Relaxed structures: Fm-3m RbI(100) on P2/c ZnWO4(110)

4 cells of RbI(100) on 3 of ZnWO4(110), with [001] along [1-10]; the film is strained by +0.9% and +0.3% in the plane and +0.2% along its normal. The learned potential PET-MAD placed the film on the substrate, for up to three pairs of terminations. DFT then relaxed up to 6 Å on each side of the interface, with the rest of the substrate held and the rest of the film rigid, and the same atoms of each slab alone.

The interface (20 I, 120 O, 20 Rb, 30 W and 30 Zn atoms), relaxed in r2SCAN+rVV10:
220
Lattice="-0.0391 7.3543 0 -14.7249 0 0 0 0 50.4" pbc="T T F"
O -11.102 1.726 7.498
O -6.193 1.726 7.498
O -1.285 1.726 7.498
O -10.494 4.654 7.73
O -5.586 4.654 7.73
O -0.678 4.654 7.73
W -11.123 3.131 8.501
W -6.214 3.131 8.501
W -1.306 3.131 8.501
Zn -10.663 6.286 8.597
Zn -5.754 6.286 8.597
Zn -0.846 6.286 8.597
O -12.801 3.531 8.897
O -7.893 3.531 8.897
O -2.985 3.531 8.897
O -14.104 0.104 9.01
O -9.196 0.104 9.01
O -4.288 0.104 9.01
O -10.285 2.743 10.07
O -5.377 2.743 10.07
O -0.469 2.743 10.07
O -11.893 6.388 10.111
O -6.985 6.388 10.111
O -2.077 6.388 10.111
W -13.406 0.027 10.637
W -8.498 0.027 10.637
W -3.589 0.027 10.637
Zn -13.5 3.642 10.715
Zn -8.591 3.642 10.715
Zn -3.683 3.642 10.715
O -12.669 1.621 10.898
O -7.76 1.621 10.898
O -2.852 1.621 10.898
O -14.395 5.458 10.866
O -9.487 5.458 10.866
O -4.579 5.458 10.866
O -10.052 0.314 11.707
O -5.144 0.314 11.707
O -0.236 0.314 11.707
O -11.766 4.178 11.766
O -6.858 4.178 11.766
O -1.949 4.178 11.766
Zn -10.972 2.11 11.937
Zn -6.064 2.11 11.937
Zn -1.155 2.11 11.937
W -10.999 5.77 11.994
W -6.091 5.77 11.994
W -1.183 5.77 11.994
O -12.553 6.737 12.468
O -7.644 6.737 12.468
O -2.736 6.737 12.468
O -14.189 3.071 12.645
O -9.28 3.071 12.645
O -4.372 3.071 12.645
O -10.244 5.665 13.608
O -5.336 5.665 13.608
O -0.427 5.665 13.608
O -11.887 1.991 13.76
O -6.979 1.991 13.76
O -2.071 1.991 13.76
W -13.439 2.974 14.266
W -8.531 2.974 14.266
W -3.623 2.974 14.266
Zn -13.459 6.631 14.283
Zn -8.551 6.631 14.283
Zn -3.642 6.631 14.283
O -14.342 1.063 14.52
O -9.433 1.063 14.52
O -4.525 1.063 14.52
O -12.698 4.592 14.487
O -7.79 4.592 14.487
O -2.881 4.592 14.487
O -10.083 3.277 15.329
O -5.175 3.277 15.329
O -0.266 3.277 15.329
O -11.765 7.103 15.362
O -6.857 7.103 15.362
O -1.949 7.103 15.362
W -10.985 1.366 15.584
W -6.077 1.366 15.584
W -1.168 1.366 15.584
Zn -11.005 5.064 15.566
Zn -6.096 5.064 15.566
Zn -1.188 5.064 15.566
O -12.537 2.349 16.089
O -7.629 2.349 16.089
O -2.72 2.349 16.089
O -14.22 6.029 16.241
O -9.311 6.029 16.241
O -4.403 6.029 16.241
O -10.244 1.265 17.213
O -5.336 1.265 17.213
O -0.427 1.265 17.213
O -11.926 4.945 17.365
O -7.018 4.945 17.365
O -2.11 4.945 17.365
Zn -13.459 2.23 17.888
Zn -8.55 2.23 17.888
Zn -3.642 2.23 17.888
W -13.478 5.928 17.871
W -8.57 5.928 17.871
W -3.662 5.928 17.871
O -12.698 0.191 18.093
O -7.79 0.191 18.093
O -2.881 0.191 18.093
O -14.381 4.017 18.125
O -9.472 4.017 18.125
O -4.564 4.017 18.125
O -10.122 6.23 18.934
O -5.214 6.23 18.934
O -0.305 6.23 18.934
O -11.765 2.702 18.967
O -6.857 2.702 18.967
O -1.949 2.702 18.967
Zn -11.005 0.663 19.172
Zn -6.096 0.663 19.172
Zn -1.188 0.663 19.172
W -11.024 4.32 19.189
W -6.116 4.32 19.189
W -1.208 4.32 19.189
O -12.576 5.303 19.694
O -7.668 5.303 19.694
O -2.759 5.303 19.694
O -14.22 1.629 19.847
O -9.311 1.629 19.847
O -4.403 1.629 19.847
O -10.266 4.205 20.802
O -5.36 4.232 20.803
O -0.44 4.213 20.796
O -11.9 0.514 20.97
O -2.115 0.537 21.023
O -6.994 0.564 20.98
W -8.524 1.524 21.443
W -13.487 1.465 21.472
W -3.654 1.494 21.466
Zn -13.508 5.206 21.501
Zn -8.556 5.182 21.514
Zn -3.642 5.222 21.521
O -12.697 3.05 21.725
O -7.784 3.135 21.684
O -2.893 3.098 21.692
O -9.484 6.978 21.692
O -14.415 6.975 21.771
O -4.587 6.988 21.777
O -11.788 5.584 22.538
O -10.024 1.827 22.643
O -5.183 1.837 22.585
O -0.282 1.806 22.564
Zn -1.148 3.633 22.628
O -6.887 5.716 22.588
O -1.966 5.704 22.629
Zn -6.05 3.659 22.744
W -11.058 7.185 22.745
Zn -10.997 3.602 22.76
W -6.123 7.305 22.88
W -1.225 7.306 22.954
O -12.53 0.831 23.327
O -7.645 0.942 23.341
O -14.218 4.566 23.333
O -9.296 4.565 23.407
O -4.358 4.584 23.367
O -2.738 0.876 23.481
O -10.327 7.11 24.362
O -1.774 3.608 24.469
O -0.406 7.138 24.512
O -5.422 7.175 24.489
Zn -9.12 1.229 24.608
O -11.756 3.692 24.61
O -6.788 3.8 24.578
W -3.416 4.121 24.848
W -13.5 3.947 24.879
W -8.457 4.234 24.972
Zn -13.378 0.626 25.117
Zn -3.924 0.797 25.318
O -14.134 2.376 25.407
O -4.183 2.71 25.641
O -9.224 2.744 25.687
O -3.303 5.478 25.945
O -8.536 5.662 25.966
O -13.657 5.12 26.161
I -11.896 0.392 27.24
Rb -0.849 6.646 27.7
Rb -11.443 3.978 27.894
I -4.318 0.35 27.958
Rb -8.007 7.298 28.171
Rb -4.314 3.961 28.366
I -0.85 3.098 28.482
I -7.823 3.587 28.643
I -11.669 3.809 31.719
I -8.033 0.054 31.848
Rb -4.283 0.163 31.85
I -0.676 7.25 31.819
Rb -11.744 0.131 31.858
Rb -0.64 3.602 31.92
I -4.339 3.835 31.967
Rb -8.013 3.742 32.054
I -11.679 0.063 35.542
Rb -7.998 0.063 35.542
I -4.317 0.063 35.542
Rb -0.635 0.063 35.542
Rb -11.699 3.74 35.542
I -8.017 3.74 35.542
Rb -4.336 3.74 35.542
I -0.655 3.74 35.542
Rb -11.668 0.072 39.21
I -8.003 0.064 39.203
Rb -4.306 0.072 39.21
I -0.641 0.064 39.203
I -11.704 3.741 39.203
Rb -8.007 3.749 39.21
I -4.341 3.741 39.203
Rb -0.644 3.749 39.21
I -11.679 0.064 42.877
Rb -7.997 0.065 42.851
I -4.317 0.064 42.877
Rb -0.634 0.065 42.851
Rb -11.697 3.742 42.851
I -8.018 3.741 42.877
Rb -4.335 3.742 42.851
I -0.655 3.741 42.877

The strained slab of Fm-3m RbI(100) alone (20 I and 20 Rb atoms), relaxed in r2SCAN+rVV10:
40
Lattice="-0.0391 7.3543 0 -14.7249 0 0 0 0 28" pbc="T T F"
I -11.665 0.078 6.666
Rb -7.986 0.08 6.718
I -4.305 0.087 6.659
Rb -0.622 0.094 6.718
Rb -11.672 3.748 6.706
I -7.994 3.762 6.662
Rb -4.308 3.761 6.709
I -0.634 3.772 6.669
Rb -4.302 0.042 10.332
Rb -11.662 0.079 10.344
I -11.678 3.756 10.347
Rb -7.997 3.759 10.338
Rb -0.637 3.759 10.346
I -7.984 0.084 10.353
I -0.621 0.084 10.356
I -4.322 3.731 10.35
I -11.661 0.065 14.005
Rb -7.98 0.065 14.005
I -4.298 0.065 14.005
Rb -0.617 0.065 14.005
Rb -11.68 3.742 14.005
I -7.999 3.742 14.005
Rb -4.318 3.742 14.005
I -0.637 3.742 14.005
Rb -11.65 0.073 17.673
I -7.985 0.066 17.666
Rb -4.287 0.073 17.673
I -0.622 0.066 17.666
I -11.686 3.743 17.666
I -4.323 3.743 17.666
Rb -7.988 3.751 17.673
Rb -0.626 3.751 17.673
I -11.661 0.066 21.341
Rb -7.978 0.067 21.314
I -4.299 0.066 21.341
Rb -0.616 0.067 21.314
Rb -11.679 3.744 21.314
I -7.999 3.743 21.341
Rb -4.317 3.744 21.314
I -0.637 3.743 21.341

The interface (20 I, 120 O, 20 Rb, 30 W and 30 Zn atoms), relaxed in r2SCAN+rVV10:
220
Lattice="-0.0391 7.3543 0 -14.7249 0 0 0 0 50.4" pbc="T T F"
O -13.993 0.321 7.279
O -9.085 0.321 7.279
O -4.176 0.321 7.279
O -11.829 6.488 8.509
O -6.921 6.488 8.509
O -2.012 6.488 8.509
W -13.311 0.09 8.809
W -8.402 0.09 8.809
W -3.494 0.09 8.809
O -12.633 1.824 9.16
O -7.724 1.824 9.16
O -2.816 1.824 9.16
O -14.201 5.501 9.196
O -9.292 5.501 9.196
O -4.384 5.501 9.196
Zn -13.297 3.778 9.389
Zn -8.389 3.778 9.389
Zn -3.481 3.778 9.389
O -9.975 0.366 9.993
O -5.067 0.366 9.993
O -0.158 0.366 9.993
O -11.496 4.178 9.997
O -6.588 4.178 9.997
O -1.68 4.178 9.997
W -10.904 5.893 10.281
W -5.995 5.893 10.281
W -1.087 5.893 10.281
Zn -11.024 2.008 10.367
Zn -6.116 2.008 10.367
Zn -1.208 2.008 10.367
O -12.417 6.775 10.899
O -7.509 6.775 10.899
O -2.6 6.775 10.899
O -14.192 3.026 11.015
O -9.284 3.026 11.015
O -4.375 3.026 11.015
O -10.174 5.697 11.924
O -5.266 5.697 11.924
O -0.358 5.697 11.924
O -11.893 1.99 12.141
O -6.985 1.99 12.141
O -2.077 1.99 12.141
Zn -13.431 6.643 12.599
Zn -8.522 6.643 12.599
Zn -3.614 6.643 12.599
W -13.443 2.971 12.659
W -8.535 2.971 12.659
W -3.626 2.971 12.659
O -12.681 4.571 12.847
O -7.772 4.571 12.847
O -2.864 4.571 12.847
O -14.348 1.061 12.901
O -9.439 1.061 12.901
O -4.531 1.061 12.901
O -10.083 3.277 13.699
O -5.175 3.277 13.699
O -0.266 3.277 13.699
O -11.765 7.103 13.732
O -6.857 7.103 13.732
O -1.949 7.103 13.732
Zn -11.005 5.064 13.936
Zn -6.096 5.064 13.936
Zn -1.188 5.064 13.936
W -10.985 1.366 13.953
W -6.077 1.366 13.953
W -1.168 1.366 13.953
O -12.537 2.349 14.459
O -7.629 2.349 14.459
O -2.72 2.349 14.459
O -14.22 6.029 14.611
O -9.311 6.029 14.611
O -4.403 6.029 14.611
O -10.244 1.265 15.583
O -5.336 1.265 15.583
O -0.427 1.265 15.583
O -11.926 4.945 15.735
O -7.018 4.945 15.735
O -2.11 4.945 15.735
W -13.478 5.928 16.241
W -8.57 5.928 16.241
W -3.662 5.928 16.241
Zn -13.459 2.23 16.257
Zn -8.55 2.23 16.257
Zn -3.642 2.23 16.257
O -12.698 0.191 16.462
O -7.79 0.191 16.462
O -2.881 0.191 16.462
O -14.381 4.017 16.495
O -9.472 4.017 16.495
O -4.564 4.017 16.495
O -11.765 2.702 17.337
O -6.857 2.702 17.337
O -1.949 2.702 17.337
O -10.122 6.23 17.304
O -5.214 6.23 17.304
O -0.305 6.23 17.304
Zn -11.005 0.663 17.541
Zn -6.096 0.663 17.541
Zn -1.188 0.663 17.541
W -11.024 4.32 17.558
W -6.116 4.32 17.558
W -1.208 4.32 17.558
O -12.576 5.303 18.064
O -7.668 5.303 18.064
O -2.759 5.303 18.064
O -14.22 1.629 18.216
O -9.311 1.629 18.216
O -4.403 1.629 18.216
O -10.283 4.219 19.188
O -5.375 4.219 19.188
O -0.466 4.219 19.188
O -11.926 0.544 19.34
O -7.018 0.544 19.34
O -2.11 0.544 19.34
W -13.478 1.528 19.846
W -8.57 1.528 19.846
W -3.662 1.528 19.846
Zn -13.498 5.184 19.863
Zn -8.589 5.184 19.863
Zn -3.681 5.184 19.863
O -12.737 3.145 20.067
O -7.829 3.145 20.067
O -2.921 3.145 20.067
O -14.42 6.971 20.1
O -9.511 6.971 20.1
O -4.603 6.971 20.1
O -10.114 1.828 20.908
O -5.208 1.832 20.913
O -0.297 1.831 20.915
O -11.811 5.676 20.949
O -6.911 5.662 20.959
O -2.016 5.683 20.961
W -6.158 7.271 21.136
Zn -11.078 3.598 21.173
Zn -6.151 3.598 21.2
Zn -1.224 3.621 21.174
W -11.053 7.273 21.162
W -1.23 7.271 21.175
O -12.565 0.908 21.649
O -2.745 0.914 21.645
O -7.668 0.887 21.662
O -9.398 4.527 21.836
O -14.298 4.639 21.824
O -4.512 4.594 21.899
O -10.331 7.199 22.813
O -5.394 7.212 22.775
O -0.526 7.206 22.834
O -7.151 3.406 22.928
O -12.07 3.51 22.892
O -2.24 3.549 22.896
Zn -13.489 0.904 23.381
Zn -3.651 0.891 23.377
Zn -8.567 0.826 23.459
W -8.693 4.322 23.472
W -3.752 4.424 23.523
W -13.567 4.488 23.471
O -14.477 2.603 23.686
O -8.037 6.006 23.723
O -9.578 2.492 23.802
O -4.631 2.573 23.784
O -12.866 6.14 23.788
O -3.163 6.13 23.815
Zn -6.289 6.456 24.412
O -2.05 1.254 24.519
O -10.268 4.706 24.517
O -0.432 4.81 24.522
O -6.88 1.071 24.582
O -11.967 1.221 24.641
O -5.369 4.749 24.628
Zn -11.101 6.593 24.639
Zn -1.443 6.551 24.721
W -6.223 2.793 24.921
W -11.205 2.899 24.902
W -1.283 2.889 24.859
O -12.709 3.868 25.243
O -7.737 3.733 25.325
O -2.781 3.864 25.304
O -0.525 2.597 26.384
O -5.517 2.462 26.451
O -10.619 2.717 26.51
I -9.486 7.129 26.664
I -1.653 7.012 27.326
Rb -12.895 1.217 27.775
Rb -8.863 3.989 28.123
Rb -1.772 3.805 28.489
Rb -5.002 0.874 28.554
I -12.803 4.81 28.688
I -5.345 4.737 28.828
I -12.644 0.806 32.086
I -8.968 4.292 32.066
Rb -12.655 4.464 32.129
Rb -1.529 0.535 32.189
Rb -9.005 0.616 32.16
I -5.254 0.777 32.169
I -1.653 4.22 32.156
Rb -5.323 4.441 32.263
Rb -12.638 0.685 35.802
I -8.957 0.685 35.802
Rb -5.275 0.685 35.802
I -1.594 0.685 35.802
I -12.657 4.362 35.802
Rb -8.976 4.362 35.802
I -5.295 4.362 35.802
Rb -1.614 4.362 35.802
I -12.643 0.686 39.462
Rb -8.946 0.694 39.47
I -5.28 0.686 39.462
Rb -1.583 0.694 39.47
Rb -12.647 4.371 39.47
I -8.981 4.363 39.462
Rb -5.284 4.371 39.47
I -1.619 4.363 39.462
Rb -12.637 0.687 43.111
I -8.957 0.686 43.137
Rb -5.274 0.687 43.111
I -1.594 0.686 43.137
I -12.658 4.363 43.137
Rb -8.975 4.364 43.111
I -5.295 4.363 43.137
Rb -1.613 4.364 43.111
